Relaxed surfaces of MgSe2Ca2F2 (R-3m)

Miller indices refer to the conventional cell with roughly a = 4.0 Å, c = 29.6 Å. A slab's termination, or an adsorbate's site, needn't be the most stable one. Unless it was free, the lattice is the bulk crystal's, which may come from another functional.

A (01-15) slab (8 Ca, 8 F, 4 Mg and 8 Se atoms), relaxed in r2SCAN:
28
Lattice="3.9567 0 0 1.9784 11.3357 0 0 0 25.6609" pbc="T T F"
F 3.957 3.5 7.712
Se 3.957 0.128 8.081
Ca 1.978 2.315 8.164
Se 1.978 7.709 8.448
Mg 3.957 9.622 8.538
Ca 3.957 5.555 8.763
F 1.978 4.327 9.349
F 1.978 1.827 10.457
Ca 3.957 0.577 11.02
Mg 1.978 7.843 11.24
Se 3.957 9.768 11.162
Se 3.957 5.992 11.593
Ca 1.978 3.84 11.65
F 3.957 2.583 12.225
F 3.957 0.121 13.436
Ca 3.957 10.199 14.011
Se 1.978 8.047 14.068
Mg 3.957 6.196 14.421
Se 1.978 4.271 14.499
Ca 3.957 2.127 14.641
F 1.978 0.877 15.203
F 3.957 9.712 16.312
Ca 1.978 8.485 16.898
Mg 1.978 4.417 17.123
Se 3.957 6.331 17.213
Ca 1.978 0.389 17.497
Se 3.957 2.576 17.58
F 1.978 10.54 17.949

A (01-18) slab (10 Ca, 10 F, 5 Mg and 10 Se atoms), relaxed in r2SCAN:
35
Lattice="3.9567 0 0 0 13.3932 0 0 0 26.2574" pbc="T T F"
Ca 0 4.783 7.725
F 1.978 3.494 7.823
Se 1.978 6.883 7.788
Se 1.978 10.553 8.231
Mg 0 8.704 8.306
F 1.978 0.453 8.557
Ca 0 12.652 8.767
Ca 1.978 2.316 9.898
F 0 1.024 10.294
Se 0 4.475 10.469
Mg 1.978 6.375 10.613
Se 0 8.256 10.894
F 0 11.722 10.91
Ca 1.978 10.377 11.213
Ca 0 0.061 12.48
F 1.978 12.076 12.797
Se 1.978 2.148 12.884
Mg 0 4.042 13.129
Se 1.978 5.936 13.373
F 1.978 9.401 13.461
Ca 0 8.023 13.778
Ca 1.978 11.1 15.044
F 0 9.755 15.347
Se 0 13.221 15.364
Mg 1.978 1.709 15.644
Se 0 3.608 15.788
F 0 7.059 15.963
Ca 1.978 5.767 16.359
Ca 0 8.825 17.49
F 1.978 7.631 17.7
Se 1.978 10.924 18.027
Mg 0 12.773 17.951
F 1.978 4.59 18.434
Se 1.978 1.201 18.47
Ca 0 3.301 18.532

A (0001) slab (4 Ca, 4 F, 2 Mg and 4 Se atoms), relaxed in r2SCAN:
14
Lattice="3.9567 0 0 -1.9784 3.4266 0 0 0 33.0668" pbc="T T F"
F 0 0 7.511
Ca 1.978 1.142 8.296
Se 0 2.284 10.109
Mg 0 0 11.639
Se 1.978 1.142 13.167
Ca 0 2.284 14.977
F 0 0 15.765
F 0 2.284 17.302
Ca 0 0 18.089
Se 1.978 1.142 19.9
Mg 0 2.284 21.428
Se 0 0 22.958
Ca 1.978 1.142 24.771
F 0 2.284 25.556
